Relaxed structures from a DFT study of the etch step *RuO2 + *O → RuO3(g) (the Ru is an adatom, and takes O from the terrace) on Ru(0001) with 8.9 O per nm² on its terrace

They can include metastable forms and reference structures, such as a clean host or a free molecule. Learned potentials proposed many of the starting structures, and made any amorphous part.

A slab (O11Ru65), relaxed in r2SCAN+rVV10 with the first 32 atoms held:
76
Lattice="10.788 0 0 -5.394 9.3427 0 0 0 22.5" pbc="T T F"
Ru 0 1.557 6
Ru 2.697 1.557 6
Ru 5.394 1.557 6
Ru 8.091 1.557 6
Ru -1.348 3.893 6
Ru 1.349 3.893 6
Ru 4.046 3.893 6
Ru 6.743 3.893 6
Ru -2.697 6.229 6
Ru 0 6.229 6
Ru 2.697 6.229 6
Ru 5.394 6.229 6
Ru -4.045 8.564 6
Ru -1.348 8.564 6
Ru 1.349 8.564 6
Ru 4.046 8.564 6
Ru 1.349 0.779 8.126
Ru 4.045 0.779 8.126
Ru 6.743 0.779 8.126
Ru 9.44 0.779 8.126
Ru 0 3.114 8.126
Ru 2.697 3.114 8.126
Ru 5.394 3.114 8.126
Ru 8.091 3.114 8.126
Ru -1.348 5.45 8.126
Ru 1.349 5.45 8.126
Ru 4.046 5.45 8.126
Ru 6.743 5.45 8.126
Ru -2.697 7.786 8.126
Ru 0 7.786 8.126
Ru 2.697 7.786 8.126
Ru 5.394 7.786 8.126
Ru 2.674 1.566 10.244
Ru 8.114 1.574 10.207
Ru 4.039 3.898 10.23
Ru 6.737 3.881 10.227
Ru -2.687 6.236 10.227
Ru 0.008 6.203 10.228
Ru 2.674 6.221 10.244
Ru -4.045 8.562 10.223
Ru 4.039 8.581 10.237
Ru -0.003 1.522 10.26
Ru 5.395 1.58 10.253
Ru -1.382 3.916 10.265
Ru 1.362 3.913 10.272
Ru 5.388 6.232 10.333
Ru -1.371 8.555 10.259
Ru 1.364 8.561 10.28
Ru 4.148 0.726 12.321
Ru -0.072 3.092 12.299
Ru 6.656 0.745 12.419
Ru 9.416 0.82 12.399
Ru 1.373 0.871 12.416
Ru 2.701 3.046 12.42
Ru 5.365 3.136 12.366
Ru 8.089 3.108 12.396
Ru -1.358 5.475 12.401
Ru 4.041 5.468 12.406
Ru 6.737 5.454 12.38
Ru -2.725 7.8 12.371
Ru 2.708 7.759 12.379
Ru 5.387 7.798 12.387
Ru -0.008 7.903 12.405
Ru 1.305 5.444 12.516
O 8.04 1.545 13.621
O 4.046 3.885 13.624
O 6.73 3.893 13.611
O -2.723 6.248 13.624
O -0.05 6.364 13.629
O -4.04 8.622 13.594
O 4.04 8.589 13.609
O 2.71 6.254 13.669
O 5.337 0.051 13.779
O 1.976 2.018 14.044
Ru 0.958 3.569 14.406
O 0.148 4.186 15.716

A slab (O11Ru65), relaxed in r2SCAN+rVV10 with the first 32 atoms held:
76
Lattice="10.788 0 0 -5.394 9.3427 0 0 0 22.5" pbc="T T F"
Ru 0 1.557 6
Ru 2.697 1.557 6
Ru 5.394 1.557 6
Ru 8.091 1.557 6
Ru -1.348 3.893 6
Ru 1.349 3.893 6
Ru 4.046 3.893 6
Ru 6.743 3.893 6
Ru -2.697 6.229 6
Ru 0 6.229 6
Ru 2.697 6.229 6
Ru 5.394 6.229 6
Ru -4.045 8.564 6
Ru -1.348 8.564 6
Ru 1.349 8.564 6
Ru 4.046 8.564 6
Ru 1.349 0.779 8.126
Ru 4.045 0.779 8.126
Ru 6.743 0.779 8.126
Ru 9.44 0.779 8.126
Ru 0 3.114 8.126
Ru 2.697 3.114 8.126
Ru 5.394 3.114 8.126
Ru 8.091 3.114 8.126
Ru -1.348 5.45 8.126
Ru 1.349 5.45 8.126
Ru 4.046 5.45 8.126
Ru 6.743 5.45 8.126
Ru -2.697 7.786 8.126
Ru 0 7.786 8.126
Ru 2.697 7.786 8.126
Ru 5.394 7.786 8.126
Ru -0.015 1.547 10.234
Ru 2.699 1.535 10.202
Ru 4.069 3.873 10.242
Ru 6.756 3.874 10.228
Ru -0.018 6.229 10.218
Ru 2.674 6.229 10.234
Ru -1.338 8.57 10.243
Ru 4.034 8.59 10.229
Ru 5.393 1.575 10.254
Ru 8.119 1.575 10.259
Ru -1.361 3.897 10.259
Ru 1.329 3.911 10.269
Ru -2.677 6.224 10.279
Ru 5.416 6.221 10.258
Ru -4.055 8.575 10.261
Ru 1.331 8.554 10.255
Ru 2.692 3.084 12.264
Ru 3.979 5.457 12.303
Ru 2.751 7.794 12.286
Ru 6.642 0.732 12.382
Ru 1.433 0.794 12.4
Ru 0.042 3.083 12.385
Ru 5.331 3.117 12.408
Ru 8.07 3.126 12.442
Ru 1.455 5.437 12.427
Ru -1.294 5.463 12.391
Ru 6.762 5.545 12.389
Ru 5.419 7.693 12.425
Ru 0.03 7.836 12.404
Ru 4.085 0.691 12.489
Ru 9.469 0.747 12.486
Ru -2.827 7.795 12.483
O 7.994 1.505 13.602
O -1.296 3.926 13.622
O 6.66 3.953 13.588
O 0.078 6.265 13.59
O 4.024 8.424 13.633
O 2.688 0.031 13.742
O 0.114 1.56 13.653
O 6.695 6.967 13.793
O 0.046 9.302 13.781
O 2.852 5.379 14.021
Ru 3.676 3.708 14.369
O 3.85 2.68 15.656

A slab (O11Ru65), relaxed in r2SCAN+rVV10 with the first 32 atoms held:
76
Lattice="10.788 0 0 -5.394 9.3427 0 0 0 22.5" pbc="T T F"
Ru 0 1.557 6
Ru 2.697 1.557 6
Ru 5.394 1.557 6
Ru 8.091 1.557 6
Ru -1.348 3.893 6
Ru 1.349 3.893 6
Ru 4.046 3.893 6
Ru 6.743 3.893 6
Ru -2.697 6.229 6
Ru 0 6.229 6
Ru 2.697 6.229 6
Ru 5.394 6.229 6
Ru -4.045 8.564 6
Ru -1.348 8.564 6
Ru 1.349 8.564 6
Ru 4.046 8.564 6
Ru 1.349 0.779 8.126
Ru 4.045 0.779 8.126
Ru 6.743 0.779 8.126
Ru 9.44 0.779 8.126
Ru 0 3.114 8.126
Ru 2.697 3.114 8.126
Ru 5.394 3.114 8.126
Ru 8.091 3.114 8.126
Ru -1.348 5.45 8.126
Ru 1.349 5.45 8.126
Ru 4.046 5.45 8.126
Ru 6.743 5.45 8.126
Ru -2.697 7.786 8.126
Ru 0 7.786 8.126
Ru 2.697 7.786 8.126
Ru 5.394 7.786 8.126
Ru -0.02 1.548 10.235
Ru 2.696 1.551 10.219
Ru 5.394 1.569 10.245
Ru 1.333 3.894 10.243
Ru 6.759 3.877 10.223
Ru -0.004 6.224 10.227
Ru 2.687 6.236 10.24
Ru -1.339 8.564 10.242
Ru 4.03 8.594 10.238
Ru 8.116 1.574 10.263
Ru -1.364 3.892 10.257
Ru 4.061 3.87 10.251
Ru -2.676 6.23 10.275
Ru 5.4 6.222 10.255
Ru -4.049 8.574 10.262
Ru 1.336 8.558 10.259
Ru 2.697 3.133 12.28
Ru 1.392 5.446 12.322
Ru 3.984 5.444 12.316
Ru 2.719 7.763 12.31
Ru 6.64 0.726 12.387
Ru 1.438 0.8 12.402
Ru 0.045 3.084 12.383
Ru 5.322 3.098 12.402
Ru 8.066 3.117 12.44
Ru -1.317 5.453 12.395
Ru 6.753 5.547 12.374
Ru 5.431 7.701 12.406
Ru 0.039 7.836 12.406
Ru 4.063 0.683 12.491
Ru 9.455 0.754 12.48
Ru -2.83 7.788 12.485
O 7.988 1.5 13.61
O 0.111 1.557 13.648
O -1.305 3.92 13.62
O 6.649 3.957 13.569
O 0.109 6.234 13.576
O 4.022 8.414 13.601
O 2.68 0.013 13.748
O 6.69 6.956 13.788
O 0.037 9.303 13.781
O 3.954 5.339 14.329
Ru 3.828 3.564 14.456
O 3.696 2.382 15.606

A slab (O8Ru64), relaxed in r2SCAN+rVV10 with the first 32 atoms held:
72
Lattice="10.788 0 0 -5.394 9.3427 0 0 0 22.5" pbc="T T F"
Ru 0 1.557 6
Ru 2.697 1.557 6
Ru 5.394 1.557 6
Ru 8.091 1.557 6
Ru -1.348 3.893 6
Ru 1.349 3.893 6
Ru 4.046 3.893 6
Ru 6.743 3.893 6
Ru -2.697 6.229 6
Ru 0 6.229 6
Ru 2.697 6.229 6
Ru 5.394 6.229 6
Ru -4.045 8.564 6
Ru -1.348 8.564 6
Ru 1.349 8.564 6
Ru 4.046 8.564 6
Ru 1.349 0.779 8.126
Ru 4.045 0.779 8.126
Ru 6.743 0.779 8.126
Ru 9.44 0.779 8.126
Ru 0 3.114 8.126
Ru 2.697 3.114 8.126
Ru 5.394 3.114 8.126
Ru 8.091 3.114 8.126
Ru -1.348 5.45 8.126
Ru 1.349 5.45 8.126
Ru 4.046 5.45 8.126
Ru 6.743 5.45 8.126
Ru -2.697 7.786 8.126
Ru 0 7.786 8.126
Ru 2.697 7.786 8.126
Ru 5.394 7.786 8.126
Ru -0.03 1.549 10.247
Ru 2.694 1.557 10.235
Ru 5.381 1.563 10.237
Ru 8.111 1.569 10.247
Ru -1.36 3.91 10.241
Ru 4.051 3.875 10.248
Ru 6.743 3.878 10.246
Ru -0.011 6.221 10.219
Ru 5.396 6.228 10.234
Ru -1.345 8.566 10.236
Ru 4.033 8.594 10.244
Ru 1.345 3.894 10.27
Ru -2.682 6.225 10.252
Ru 2.69 6.228 10.25
Ru -4.052 8.574 10.266
Ru 1.339 8.563 10.264
Ru 2.716 3.177 12.291
Ru 5.372 3.172 12.291
Ru 4.007 5.383 12.283
Ru 6.743 5.511 12.317
Ru 2.721 7.748 12.327
Ru 1.449 0.797 12.407
Ru 6.63 0.761 12.377
Ru 0.037 3.088 12.397
Ru 8.046 3.147 12.391
Ru -1.334 5.445 12.392
Ru 1.447 5.423 12.351
Ru 5.43 7.686 12.429
Ru 0.037 7.84 12.4
Ru 4.058 0.668 12.476
Ru 9.453 0.754 12.483
Ru -2.816 7.797 12.477
O 0.116 1.561 13.645
O 7.963 1.573 13.592
O -1.361 3.91 13.617
O 0.124 6.222 13.55
O 4.015 8.406 13.611
O 2.674 0.012 13.76
O 6.722 6.879 13.765
O 0.041 9.325 13.775

A slab (O11Ru65), relaxed in r2SCAN+rVV10 with the first 32 atoms held:
76
Lattice="10.788 0 0 -5.394 9.3427 0 0 0 22.5" pbc="T T F"
Ru 0 1.557 6
Ru 2.697 1.557 6
Ru 5.394 1.557 6
Ru 8.091 1.557 6
Ru -1.348 3.893 6
Ru 1.349 3.893 6
Ru 4.046 3.893 6
Ru 6.743 3.893 6
Ru -2.697 6.229 6
Ru 0 6.229 6
Ru 2.697 6.229 6
Ru 5.394 6.229 6
Ru -4.045 8.564 6
Ru -1.348 8.564 6
Ru 1.349 8.564 6
Ru 4.046 8.564 6
Ru 1.349 0.779 8.126
Ru 4.045 0.779 8.126
Ru 6.743 0.779 8.126
Ru 9.44 0.779 8.126
Ru 0 3.114 8.126
Ru 2.697 3.114 8.126
Ru 5.394 3.114 8.126
Ru 8.091 3.114 8.126
Ru -1.348 5.45 8.126
Ru 1.349 5.45 8.126
Ru 4.046 5.45 8.126
Ru 6.743 5.45 8.126
Ru -2.697 7.786 8.126
Ru 0 7.786 8.126
Ru 2.697 7.786 8.126
Ru 5.394 7.786 8.126
Ru 0.006 1.556 10.232
Ru 5.391 1.552 10.226
Ru 4.055 3.888 10.242
Ru -2.686 6.231 10.248
Ru -0.009 6.209 10.242
Ru 2.678 6.248 10.244
Ru -4.039 8.575 10.238
Ru 1.35 8.581 10.233
Ru 4.049 8.562 10.226
Ru 8.075 1.542 10.302
Ru 2.694 1.556 10.265
Ru -1.353 3.913 10.254
Ru 1.338 3.883 10.26
Ru 6.726 3.895 10.261
Ru 5.413 6.244 10.256
Ru -1.357 8.556 10.298
Ru 3.987 0.754 12.347
Ru 2.672 3.146 12.345
Ru 8.083 3.074 12.332
Ru 1.368 5.439 12.34
Ru 4.01 5.506 12.275
Ru 1.41 0.805 12.413
Ru 6.737 0.827 12.391
Ru 9.416 0.775 12.427
Ru 0.019 3.089 12.371
Ru 5.43 3.167 12.391
Ru -1.355 5.449 12.445
Ru 6.637 5.39 12.425
Ru -2.692 7.805 12.398
Ru -0.013 7.765 12.387
Ru 2.726 7.787 12.375
Ru 5.355 7.766 12.41
O 0.051 1.584 13.621
O 5.276 1.551 13.57
O -1.399 3.81 13.583
O -2.772 6.232 13.598
O 0.095 6.194 13.624
O -4.022 8.573 13.615
O 1.34 8.585 13.576
O 4.027 8.533 13.66
O 5.874 4.291 14.051
O 2.818 3.347 14.316
Ru 4.049 4.646 14.567
O 3.922 5.892 15.662

A slab (O11Ru65), relaxed in r2SCAN+rVV10 with the first 32 atoms held:
76
Lattice="10.788 0 0 -5.394 9.3427 0 0 0 22.5" pbc="T T F"
Ru 0 1.557 6
Ru 2.697 1.557 6
Ru 5.394 1.557 6
Ru 8.091 1.557 6
Ru -1.348 3.893 6
Ru 1.349 3.893 6
Ru 4.046 3.893 6
Ru 6.743 3.893 6
Ru -2.697 6.229 6
Ru 0 6.229 6
Ru 2.697 6.229 6
Ru 5.394 6.229 6
Ru -4.045 8.564 6
Ru -1.348 8.564 6
Ru 1.349 8.564 6
Ru 4.046 8.564 6
Ru 1.349 0.779 8.126
Ru 4.045 0.779 8.126
Ru 6.743 0.779 8.126
Ru 9.44 0.779 8.126
Ru 0 3.114 8.126
Ru 2.697 3.114 8.126
Ru 5.394 3.114 8.126
Ru 8.091 3.114 8.126
Ru -1.348 5.45 8.126
Ru 1.349 5.45 8.126
Ru 4.046 5.45 8.126
Ru 6.743 5.45 8.126
Ru -2.697 7.786 8.126
Ru 0 7.786 8.126
Ru 2.697 7.786 8.126
Ru 5.394 7.786 8.126
Ru -0.015 1.57 10.224
Ru 5.406 1.556 10.215
Ru 4.056 3.882 10.242
Ru -2.692 6.216 10.245
Ru -0.022 6.208 10.25
Ru 2.674 6.246 10.246
Ru 5.414 6.228 10.234
Ru 1.35 8.593 10.232
Ru 4.05 8.565 10.224
Ru 8.079 1.53 10.307
Ru 2.703 1.559 10.251
Ru -1.341 3.919 10.258
Ru 1.33 3.875 10.267
Ru 6.723 3.907 10.265
Ru -4.047 8.569 10.266
Ru -1.348 8.563 10.286
Ru 8.086 3.077 12.334
Ru 2.68 3.179 12.342
Ru 1.358 5.432 12.338
Ru 4.009 5.49 12.27
Ru 5.353 7.76 12.32
Ru 3.954 0.731 12.403
Ru 1.447 0.753 12.401
Ru 6.735 0.822 12.398
Ru 9.446 0.766 12.411
Ru 0.019 3.098 12.378
Ru 5.432 3.174 12.388
Ru 6.638 5.437 12.419
Ru 0.028 7.769 12.387
Ru 2.711 7.801 12.38
Ru -2.734 7.889 12.406
Ru -1.359 5.459 12.456
O 0.073 1.549 13.597
O 5.318 1.586 13.577
O -1.416 3.809 13.596
O 0.091 6.206 13.625
O -2.801 6.307 13.59
O 4.111 8.5 13.631
O 1.356 8.594 13.611
O 2.695 0.015 13.799
O 5.899 4.306 14.042
O 2.823 3.42 14.305
Ru 4.085 4.685 14.576
O 3.983 5.934 15.669

A slab (O11Ru65), relaxed in r2SCAN+rVV10 with the first 32 atoms held:
76
Lattice="10.788 0 0 -5.394 9.3427 0 0 0 22.5" pbc="T T F"
Ru 0 1.557 6
Ru 2.697 1.557 6
Ru 5.394 1.557 6
Ru 8.091 1.557 6
Ru -1.348 3.893 6
Ru 1.349 3.893 6
Ru 4.046 3.893 6
Ru 6.743 3.893 6
Ru -2.697 6.229 6
Ru 0 6.229 6
Ru 2.697 6.229 6
Ru 5.394 6.229 6
Ru -4.045 8.564 6
Ru -1.348 8.564 6
Ru 1.349 8.564 6
Ru 4.046 8.564 6
Ru 1.349 0.779 8.126
Ru 4.045 0.779 8.126
Ru 6.743 0.779 8.126
Ru 9.44 0.779 8.126
Ru 0 3.114 8.126
Ru 2.697 3.114 8.126
Ru 5.394 3.114 8.126
Ru 8.091 3.114 8.126
Ru -1.348 5.45 8.126
Ru 1.349 5.45 8.126
Ru 4.046 5.45 8.126
Ru 6.743 5.45 8.126
Ru -2.697 7.786 8.126
Ru 0 7.786 8.126
Ru 2.697 7.786 8.126
Ru 5.394 7.786 8.126
Ru -0.015 1.558 10.223
Ru 5.41 1.573 10.215
Ru -1.347 3.905 10.238
Ru 6.733 3.869 10.246
Ru -2.683 6.218 10.243
Ru -0.02 6.228 10.216
Ru 5.405 6.229 10.206
Ru 1.347 8.568 10.244
Ru 4.038 8.562 10.223
Ru 2.713 1.54 10.254
Ru 8.092 1.541 10.321
Ru 1.333 3.894 10.284
Ru 4.065 3.882 10.255
Ru 2.682 6.25 10.264
Ru -4.061 8.565 10.266
Ru -1.334 8.56 10.265
Ru 2.651 3.087 12.324
Ru 6.767 5.534 12.275
Ru 3.976 0.703 12.386
Ru 9.463 0.745 12.413
Ru 1.442 0.762 12.402
Ru 6.739 0.815 12.402
Ru 0.004 3.088 12.362
Ru 8.054 3.102 12.356
Ru 5.426 3.192 12.434
Ru 1.443 5.402 12.432
Ru 4.069 5.4 12.356
Ru -1.318 5.46 12.38
Ru 0.008 7.722 12.385
Ru 5.422 7.688 12.418
Ru 2.749 7.798 12.377
Ru -2.762 7.847 12.484
O 0.071 1.553 13.598
O 5.343 1.593 13.577
O -1.438 3.852 13.575
O 0.057 6.169 13.622
O 4.096 8.512 13.647
O 1.348 8.57 13.591
O 6.75 6.897 13.733
O 2.719 0.02 13.784
O 4.815 4.585 14.009
O 2.613 2.996 14.268
Ru 2.951 4.775 14.53
O 2.367 5.737 15.744
